Relaxed point defects in V3Si2O8 (P21/c)

Each is one defect in a periodic cell, named by the atoms that it adds and removes. Nearby atoms may have rearranged, and its site needn't be the most stable one. Unless it was free, the lattice is the bulk crystal's, which may come from another functional.

One O vacancy (O63Si16V24, net moment 56 μB), relaxed in r2SCAN:
103
Lattice="5.8274 -9.5321 -0.0601 0 -19.0643 0 -17.2004 19.0643 -10.0361" pbc="T T T"
O -15.843 -1.49 -9.499
O -15.851 3.297 -9.492
O -15.824 8.075 -9.477
O -15.868 12.769 -9.525
Si -12.823 -2.668 -9.126
O -12.724 -1.064 -9.061
Si -12.856 2.077 -9.138
O -12.76 3.685 -9.053
Si -12.824 6.821 -9.138
Si -12.849 11.609 -9.128
O -12.747 -5.847 -9.046
O -12.734 8.432 -9.047
O -11.539 -3.496 -8.426
O -11.568 1.276 -8.423
O -11.538 6.005 -8.433
O -11.555 10.796 -8.428
O -14.073 1.44 -8.258
O -14.054 6.206 -8.257
O -14.045 -3.309 -8.248
O -14.065 10.971 -8.242
V -9.911 -2.363 -7.751
V -9.927 2.396 -7.768
V -9.916 7.153 -7.751
V -9.925 -7.138 -7.745
V -7.136 -9.521 -7.412
V -7.134 -4.76 -7.396
V -7.132 0.003 -7.401
V -7.132 4.784 -7.401
O -8.82 -10.469 -6.849
O -8.822 -5.707 -6.831
O -8.821 -0.942 -6.831
O -8.824 3.835 -6.847
O -11.332 -5.882 -6.651
O -11.333 -1.116 -6.66
O -11.332 3.648 -6.659
O -11.329 8.406 -6.662
O -10.131 -3.462 -6.043
Si -10.046 -0.302 -5.958
O -10.139 1.305 -6.04
Si -10.041 4.459 -5.958
O -10.135 6.069 -6.03
Si -10.039 9.223 -5.957
O -10.135 10.832 -6.042
Si -10.04 -5.07 -5.95
O -7.046 -8.624 -5.596
O -7.037 -3.847 -5.588
O -7.041 0.901 -5.598
O -7.036 5.677 -5.59
V -5.681 -11.917 -5.043
V -5.69 -7.146 -5.048
V -5.682 -2.38 -5.044
V -5.687 2.378 -5.047
O -4.331 -15.2 -4.493
O -4.335 -10.439 -4.504
O -4.333 -5.674 -4.502
O -4.325 -0.904 -4.506
O -1.238 -20.365 -4.054
Si -1.337 -18.758 -4.142
O -1.238 -15.599 -4.071
Si -1.335 -13.99 -4.133
O -1.242 -10.837 -4.066
Si -1.345 -9.231 -4.145
O -1.25 -6.066 -4.062
Si -1.325 -4.456 -4.134
O -0.051 -17.947 -3.438
O -0.042 -13.171 -3.436
O -0.071 -8.413 -3.419
O -0.034 -3.656 -3.428
O -2.566 -8.589 -3.27
O -2.55 -3.821 -3.256
O -2.564 0.943 -3.263
O -2.552 -13.385 -3.236
V -4.229 -14.392 -2.654
V -4.246 -9.547 -2.699
V -4.241 -4.762 -2.695
V -4.251 0.075 -2.677
V -1.472 -7.153 -2.362
V -1.451 -2.397 -2.351
V -1.472 -16.691 -2.344
V -1.446 -11.916 -2.34
O 2.688 -20.514 -1.855
O 2.677 -15.735 -1.851
O 2.631 -6.281 -1.85
O 2.724 -10.947 -1.811
O 0.18 -20.343 -1.67
O 0.171 -15.553 -1.67
O 0.216 -10.753 -1.675
O 0.151 -6.074 -1.678
O 1.367 -17.98 -1.051
O 1.384 -3.707 -1.06
Si 1.472 -21.16 -0.977
Si 1.458 -16.371 -0.971
O 1.378 -13.192 -1.049
Si 1.499 -11.581 -0.961
Si 1.4 -7.081 -0.994
O 4.49 -22.347 -0.601
O 4.461 -17.57 -0.625
O 4.498 -12.846 -0.615
O 4.458 -8.071 -0.599
V 0.004 -14.287 0
V 0.058 -9.469 -0.033
V 0.026 -4.826 -0.012
V 0 -0.01 0
